Relaxed point defects in Tm2InTe (Cmcm)

Each is one defect in a periodic cell, named by the atoms that it adds and removes. Nearby atoms may have rearranged, and its site needn't be the most stable one. Unless it was free, the lattice is the bulk crystal's, which may come from another functional.

One Te vacancy (In12Te11Tm24), relaxed in r2SCAN+rVV10:
47
Lattice="8.7672 0 -4.23 8.7672 0 8.46 -10.959 -11.5924 -21.1499" pbc="T T T"
In -0.002 -10.585 -22.207
Tm -2.191 -10.108 -20.113
In -4.38 -10.576 -17.978
In -0.008 -10.579 -17.976
In 4.389 -10.603 -17.964
Tm -6.574 -10.124 -15.853
Tm 2.192 -10.115 -15.863
Tm -2.2 -10.112 -15.843
Te 2.118 -7.12 -15.812
Tm 4.466 -7.562 -13.853
In 4.391 -10.596 -13.76
In -0.011 -10.585 -13.746
Tm -4.363 -7.571 -13.653
Tm -0.081 -7.556 -13.635
Te 2.262 -7.107 -11.673
Te 6.586 -7.106 -11.653
Tm 2.195 -10.104 -11.639
Tm -2.191 -9.912 -11.629
Tm -0.028 -7.558 -9.608
Tm 4.406 -7.542 -9.512
Tm 8.747 -7.544 -9.513
Te -0.004 -4.499 -9.549
Te 4.393 -4.478 -9.522
Te 2.188 -7.127 -7.403
Te 6.566 -7.112 -7.373
Tm 2.197 -4.055 -7.408
Tm -2.189 -4.031 -7.415
Tm 6.567 -4.036 -7.391
Te -0.003 -4.479 -5.287
Te 4.387 -4.514 -5.258
Te 8.748 -4.494 -5.262
Tm 4.387 -1.491 -5.285
Tm 8.771 -1.472 -5.286
Tm 2.182 -4.043 -3.155
Tm 6.578 -4.047 -3.177
Tm 10.976 -4.02 -3.19
In 2.195 -1.006 -3.175
In 6.589 -1.018 -3.167
Te 4.412 -4.499 -1.087
Tm 4.382 -1.475 -1.054
Tm 8.777 -1.474 -1.058
Tm 13.153 -1.473 -1.062
In 2.182 -0.979 1.057
In 6.581 -1.001 1.058
In 10.965 -1.011 1.062
Tm 8.769 -1.476 3.172
In 6.579 -1.008 5.284
